Relaxed structures from a DFT study of the etch step (*Si)2(*SiH)GeF + HF(g) → (*Si)2GeF2 + *SiH2 (HF breaking the Ge-Si dimer bond; Ge in place of the reacting Si atom) on Si(100)-(2×1), with one H on each dimer atom

They can include metastable forms and reference structures, such as a clean host or a free molecule. Learned potentials proposed many of the starting structures, and made any amorphous part.

A slab (FGeH23Si55), relaxed in r2SCAN+rVV10 with the first 32 atoms held:
80
Lattice="10.8715 0 0 0 10.8715 0 0 0 22.5" pbc="T T F"
H 0.806 0.806 6.005
H 6.239 0.804 6
H 1.912 1.912 6.005
H 7.35 1.914 6
H 3.524 3.524 6.005
H 8.957 3.522 6
H 4.63 4.63 6.005
H 10.068 4.632 6
H 0.804 6.239 6
H 6.242 6.242 6.005
H 7.348 7.348 6.005
H 1.914 7.35 6
H 3.522 8.957 6
H 8.959 8.959 6.005
H 4.632 10.068 6
H 10.066 10.066 6.005
Si 0 0 6.928
Si 5.436 0 6.928
Si 2.718 2.718 6.928
Si 8.154 2.718 6.928
Si 0 5.436 6.928
Si 5.436 5.436 6.928
Si 2.718 8.154 6.928
Si 8.154 8.154 6.928
Si 4.077 1.359 8.287
Si 9.513 1.359 8.287
Si 1.359 4.077 8.287
Si 6.795 4.077 8.287
Si 4.077 6.795 8.287
Si 9.513 6.795 8.287
Si 1.359 9.513 8.287
Si 6.795 9.513 8.287
Si 8.13 0.024 9.644
Si 5.458 2.696 9.646
Si 10.85 2.741 9.643
Si 8.174 5.413 9.641
Si 2.695 5.459 9.644
Si 0.024 8.13 9.644
Si 5.413 8.175 9.643
Si 2.74 10.851 9.641
Si 1.361 1.36 10.92
Si 4.075 4.079 10.923
Si 6.794 6.792 10.92
Si 9.513 9.512 10.916
Si 6.794 1.359 11.086
Si 9.51 4.077 11.076
Si 1.36 6.794 11.085
Si 4.077 9.516 11.077
Si 0.001 -0.001 12.232
Si 2.72 2.717 12.242
Si 5.437 5.434 12.242
Si 8.155 8.153 12.232
Si 8.159 2.718 12.482
Si 10.86 5.439 12.478
Si 2.715 8.166 12.478
Si 5.436 10.866 12.483
Si 9.588 1.277 13.724
Si 4.004 1.423 13.73
Si 1.389 3.978 13.717
Si 6.731 4.15 13.73
Si 4.176 6.765 13.716
Si 9.434 6.873 13.727
Si 6.878 9.438 13.724
Si 1.281 9.591 13.727
Ge 3.243 4.911 14.912
Si 10.367 8.658 14.949
Si 8.664 10.362 14.943
Si 2.21 0.504 14.953
Si 0.496 2.195 14.957
Si 4.978 3.175 14.956
Si 7.65 5.944 14.952
Si 5.959 7.658 14.957
H 2.588 0.123 16.345
H 0.115 2.583 16.345
H 8.032 5.566 16.344
H 5.571 8.039 16.345
H 10.746 8.28 16.341
H 8.282 10.744 16.334
H 5.332 2.823 16.361
F 2.794 5.36 16.556

A slab (FGeH23Si55), relaxed in r2SCAN+rVV10 with the first 32 atoms held:
80
Lattice="10.8715 0 0 0 10.8715 0 0 0 25" pbc="T T F"
H 0.806 0.806 6.005
H 6.239 0.804 6
H 1.912 1.912 6.005
H 7.35 1.914 6
H 3.524 3.524 6.005
H 8.957 3.522 6
H 4.63 4.63 6.005
H 10.068 4.632 6
H 0.804 6.239 6
H 6.242 6.242 6.005
H 7.348 7.348 6.005
H 1.914 7.35 6
H 3.522 8.957 6
H 8.959 8.959 6.005
H 4.632 10.068 6
H 10.066 10.066 6.005
Si 0 0 6.928
Si 5.436 0 6.928
Si 2.718 2.718 6.928
Si 8.154 2.718 6.928
Si 0 5.436 6.928
Si 5.436 5.436 6.928
Si 2.718 8.154 6.928
Si 8.154 8.154 6.928
Si 4.077 1.359 8.287
Si 9.513 1.359 8.287
Si 1.359 4.077 8.287
Si 6.795 4.077 8.287
Si 4.077 6.795 8.287
Si 9.513 6.795 8.287
Si 1.359 9.513 8.287
Si 6.795 9.513 8.287
Si 8.13 0.024 9.644
Si 5.458 2.696 9.646
Si 10.851 2.741 9.643
Si 8.174 5.413 9.641
Si 2.695 5.459 9.644
Si 0.024 8.13 9.644
Si 5.413 8.175 9.643
Si 2.741 10.851 9.641
Si 1.361 1.359 10.92
Si 4.075 4.078 10.923
Si 6.794 6.792 10.92
Si 9.513 9.512 10.916
Si 6.794 1.359 11.086
Si 9.51 4.076 11.077
Si 1.36 6.793 11.085
Si 4.077 9.515 11.077
Si 2.72 2.716 12.242
Si 5.437 5.433 12.242
Si 8.155 8.153 12.232
Si 0.001 10.87 12.232
Si 8.16 2.717 12.483
Si 10.86 5.438 12.478
Si 2.715 8.165 12.479
Si 5.436 10.865 12.483
Si 9.588 1.276 13.724
Si 4.003 1.423 13.73
Si 1.389 3.977 13.716
Si 6.731 4.15 13.73
Si 4.176 6.764 13.716
Si 9.434 6.873 13.727
Si 6.877 9.437 13.724
Si 1.28 9.591 13.727
Ge 3.244 4.909 14.91
Si 10.366 8.658 14.949
Si 8.663 10.362 14.944
Si 2.21 0.503 14.952
Si 0.496 2.194 14.957
Si 4.979 3.174 14.956
Si 7.65 5.944 14.952
Si 5.959 7.658 14.957
H 2.588 0.121 16.344
H 0.115 2.581 16.345
H 8.032 5.566 16.344
H 5.571 8.038 16.345
H 10.745 8.28 16.341
H 8.281 10.744 16.336
H 5.332 2.822 16.361
F 2.794 5.358 16.553

A slab (F2GeH24Si55), relaxed in r2SCAN+rVV10 with the first 32 atoms held:
82
Lattice="10.8715 0 0 0 10.8715 0 0 0 25" pbc="T T F"
H 0.806 0.806 6.005
H 6.239 0.804 6
H 1.912 1.912 6.005
H 7.35 1.914 6
H 3.524 3.524 6.005
H 8.957 3.522 6
H 4.63 4.63 6.005
H 10.068 4.632 6
H 0.804 6.239 6
H 6.242 6.242 6.005
H 7.348 7.348 6.005
H 1.914 7.35 6
H 3.522 8.957 6
H 8.959 8.959 6.005
H 4.632 10.068 6
H 10.066 10.066 6.005
Si 0 0 6.928
Si 5.436 0 6.928
Si 2.718 2.718 6.928
Si 8.154 2.718 6.928
Si 0 5.436 6.928
Si 5.436 5.436 6.928
Si 2.718 8.154 6.928
Si 8.154 8.154 6.928
Si 4.077 1.359 8.287
Si 9.513 1.359 8.287
Si 1.359 4.077 8.287
Si 6.795 4.077 8.287
Si 4.077 6.795 8.287
Si 9.513 6.795 8.287
Si 1.359 9.513 8.287
Si 6.795 9.513 8.287
Si 8.13 0.024 9.644
Si 5.457 2.697 9.647
Si 10.849 2.741 9.642
Si 8.174 5.412 9.64
Si 2.696 5.459 9.646
Si 0.025 8.13 9.644
Si 5.413 8.173 9.642
Si 2.741 10.851 9.641
Si 1.359 1.359 10.918
Si 4.077 4.081 10.927
Si 6.796 6.793 10.919
Si 9.513 9.511 10.915
Si 6.795 1.361 11.087
Si 9.508 4.076 11.077
Si 1.36 6.793 11.086
Si 4.077 9.513 11.074
Si 2.719 2.715 12.24
Si 5.445 5.433 12.247
Si 8.156 8.152 12.231
Si 0 10.87 12.232
Si 8.159 2.721 12.487
Si 10.853 5.443 12.479
Si 2.715 8.164 12.479
Si 5.438 10.862 12.476
Si 9.585 1.273 13.724
Si 4.004 1.417 13.721
Si 1.373 3.97 13.713
Si 6.738 4.156 13.744
Si 4.186 6.773 13.719
Si 9.424 6.87 13.732
Si 6.874 9.432 13.719
Si 1.278 9.589 13.727
Si 2.214 0.499 14.95
Ge 3.255 4.888 14.859
Si 10.363 8.657 14.946
Si 8.658 10.359 14.941
Si 0.495 2.185 14.96
Si 4.986 3.158 14.951
Si 7.648 5.949 14.98
Si 5.962 7.666 14.976
H 2.595 0.119 16.341
H 0.117 2.577 16.348
H 5.568 8.097 16.343
H 10.743 8.282 16.339
H 8.276 10.741 16.332
H 5.303 2.803 16.361
H 8.054 5.572 16.362
F 2.853 5.336 16.566
H 4.306 5.498 17.258
F 5.244 5.53 17.369

A slab (F2GeH24Si55), relaxed in r2SCAN+rVV10 with the first 32 atoms held:
82
Lattice="10.8715 0 0 0 10.8715 0 0 0 25" pbc="T T F"
H 0.806 0.806 6.005
H 6.239 0.804 6
H 1.912 1.912 6.005
H 7.35 1.914 6
H 3.524 3.524 6.005
H 8.957 3.522 6
H 4.63 4.63 6.005
H 10.068 4.632 6
H 0.804 6.239 6
H 6.242 6.242 6.005
H 7.348 7.348 6.005
H 1.914 7.35 6
H 3.522 8.957 6
H 8.959 8.959 6.005
H 4.632 10.068 6
H 10.066 10.066 6.005
Si 0 0 6.928
Si 5.436 0 6.928
Si 2.718 2.718 6.928
Si 8.154 2.718 6.928
Si 0 5.436 6.928
Si 5.436 5.436 6.928
Si 2.718 8.154 6.928
Si 8.154 8.154 6.928
Si 4.077 1.359 8.287
Si 9.513 1.359 8.287
Si 1.359 4.077 8.287
Si 6.795 4.077 8.287
Si 4.077 6.795 8.287
Si 9.513 6.795 8.287
Si 1.359 9.513 8.287
Si 6.795 9.513 8.287
Si 8.131 0.023 9.643
Si 5.457 2.695 9.645
Si 10.852 2.741 9.646
Si 8.175 5.413 9.641
Si 2.696 5.457 9.643
Si 0.024 8.127 9.643
Si 5.413 8.176 9.643
Si 2.74 10.852 9.642
Si 1.364 1.36 10.925
Si 4.075 4.078 10.925
Si 6.797 6.794 10.917
Si 9.511 9.51 10.914
Si 6.793 1.359 11.085
Si 9.512 4.076 11.078
Si 1.359 6.791 11.084
Si 4.079 9.518 11.077
Si 5.441 5.433 12.236
Si 8.153 8.154 12.234
Si 10.87 10.869 12.229
Si 2.721 2.723 12.251
Si 8.156 2.718 12.48
Si 10.863 5.436 12.483
Si 2.719 8.158 12.473
Si 5.436 10.867 12.485
Si 9.584 1.274 13.718
Si 4.014 1.433 13.739
Si 1.394 3.984 13.734
Si 6.727 4.15 13.726
Si 4.177 6.758 13.711
Si 9.432 6.871 13.728
Si 6.875 9.437 13.728
Si 1.274 9.576 13.718
Si 2.197 0.502 14.919
Ge 3.247 4.919 14.935
Si 8.66 10.363 14.944
Si 0.484 2.196 14.955
Si 4.986 3.183 14.978
Si 7.646 5.943 14.952
Si 5.954 7.656 14.956
Si 10.361 8.657 14.95
H 2.569 0.096 16.319
H 0.098 2.557 16.348
H 8.026 5.569 16.345
H 5.561 8.037 16.342
H 10.748 8.287 16.342
H 8.282 10.75 16.336
H 5.386 2.821 16.364
F 2.798 5.456 16.545
H 2.732 1.64 17.339
F 2.829 2.557 17.45

A slab (F2GeH24Si55), relaxed in r2SCAN+rVV10 with the first 32 atoms held:
82
Lattice="10.8715 0 0 0 10.8715 0 0 0 25" pbc="T T F"
H 0.806 0.806 6.005
H 6.239 0.804 6
H 1.912 1.912 6.005
H 7.35 1.914 6
H 3.524 3.524 6.005
H 8.957 3.522 6
H 4.63 4.63 6.005
H 10.068 4.632 6
H 0.804 6.239 6
H 6.242 6.242 6.005
H 7.348 7.348 6.005
H 1.914 7.35 6
H 3.522 8.957 6
H 8.959 8.959 6.005
H 4.632 10.068 6
H 10.066 10.066 6.005
Si 0 0 6.928
Si 5.436 0 6.928
Si 2.718 2.718 6.928
Si 8.154 2.718 6.928
Si 0 5.436 6.928
Si 5.436 5.436 6.928
Si 2.718 8.154 6.928
Si 8.154 8.154 6.928
Si 4.077 1.359 8.287
Si 9.513 1.359 8.287
Si 1.359 4.077 8.287
Si 6.795 4.077 8.287
Si 4.077 6.795 8.287
Si 9.513 6.795 8.287
Si 1.359 9.513 8.287
Si 6.795 9.513 8.287
Si 8.129 0.024 9.643
Si 5.456 2.696 9.646
Si 10.852 2.74 9.645
Si 8.176 5.413 9.641
Si 2.695 5.457 9.644
Si 0.024 8.128 9.643
Si 5.413 8.176 9.643
Si 2.74 10.852 9.642
Si 1.364 1.362 10.925
Si 4.074 4.078 10.924
Si 6.796 6.793 10.917
Si 9.512 9.511 10.913
Si 6.792 1.359 11.085
Si 9.512 4.076 11.078
Si 1.359 6.791 11.085
Si 4.077 9.517 11.078
Si 5.439 5.434 12.237
Si 8.154 8.153 12.231
Si 10.869 10.87 12.228
Si 2.721 2.722 12.252
Si 8.157 2.718 12.479
Si 10.863 5.437 12.484
Si 2.718 8.159 12.474
Si 5.435 10.868 12.486
Si 9.582 1.274 13.717
Si 4.011 1.433 13.741
Si 1.394 3.982 13.734
Si 6.726 4.149 13.725
Si 4.176 6.757 13.712
Si 9.432 6.871 13.727
Si 6.876 9.436 13.724
Si 1.273 9.576 13.717
Si 2.193 0.503 14.919
Ge 3.248 4.917 14.935
Si 7.647 5.941 14.949
Si 10.361 8.656 14.95
Si 8.66 10.363 14.942
Si 0.482 2.196 14.955
Si 4.987 3.183 14.977
Si 5.956 7.655 14.953
H 2.559 0.103 16.323
H 0.095 2.556 16.348
H 8.029 5.563 16.341
H 5.568 8.036 16.341
H 10.746 8.282 16.341
H 8.281 10.747 16.334
H 5.394 2.822 16.361
F 2.8 5.455 16.545
H 2.742 1.648 17.324
F 2.83 2.569 17.399

A slab (F2GeH24Si55), relaxed in r2SCAN+rVV10 with the first 32 atoms held:
82
Lattice="10.8715 0 0 0 10.8715 0 0 0 25" pbc="T T F"
H 0.806 0.806 6.006
H 6.239 0.804 6
H 1.912 1.912 6.006
H 7.35 1.914 6
H 3.524 3.524 6.006
H 8.957 3.522 6
H 4.63 4.63 6.006
H 10.068 4.632 6
H 0.804 6.239 6
H 6.242 6.242 6.006
H 7.348 7.348 6.006
H 1.914 7.35 6
H 3.522 8.957 6
H 8.959 8.959 6.006
H 4.632 10.068 6
H 10.066 10.066 6.006
Si 0 0 6.928
Si 5.436 0 6.928
Si 2.718 2.718 6.928
Si 8.154 2.718 6.928
Si 0 5.436 6.928
Si 5.436 5.436 6.928
Si 2.718 8.154 6.928
Si 8.154 8.154 6.928
Si 4.077 1.359 8.287
Si 9.513 1.359 8.287
Si 1.359 4.077 8.287
Si 6.795 4.077 8.287
Si 4.077 6.795 8.287
Si 9.513 6.795 8.287
Si 1.359 9.513 8.287
Si 6.795 9.513 8.287
Si 8.131 0.023 9.644
Si 5.46 2.694 9.648
Si 10.867 2.735 9.644
Si 8.161 5.42 9.638
Si 2.692 5.462 9.645
Si 0.023 8.131 9.646
Si 5.419 8.158 9.644
Si 2.734 10.865 9.639
Si 4.073 4.08 10.919
Si 9.513 9.513 10.92
Si 1.382 1.375 10.955
Si 9.51 4.08 11.039
Si 6.779 6.772 10.955
Si 4.074 9.516 11.039
Si 6.796 1.358 11.088
Si 1.359 6.795 11.09
Si 0.005 0.002 12.237
Si 8.152 8.149 12.238
Si 2.761 2.742 12.289
Si 5.412 5.393 12.289
Si 8.182 2.734 12.453
Si 10.828 5.439 12.456
Si 2.715 8.198 12.456
Si 5.42 10.844 12.453
Si 9.582 1.283 13.713
Si 4.028 1.395 13.741
Si 1.33 3.957 13.699
Si 6.759 4.126 13.741
Si 4.196 6.824 13.698
Si 9.435 6.881 13.738
Si 6.871 9.444 13.714
Si 1.272 9.591 13.738
Ge 2.644 5.509 14.939
Si 8.656 10.37 14.923
Si 2.215 0.495 14.96
Si 0.485 2.175 14.973
Si 7.659 5.939 14.96
Si 5.978 7.668 14.972
Si 10.353 8.672 14.961
Si 5.551 2.603 15.063
H 6.55 1.604 15.544
F 1.486 6.666 15.587
H 4.924 3.229 16.25
H 8.278 10.748 16.316
H 2.584 0.116 16.354
H 0.105 2.579 16.356
F 3.267 4.888 16.443
H 8.037 5.57 16.355
H 5.574 8.048 16.355
H 10.658 8.367 16.383
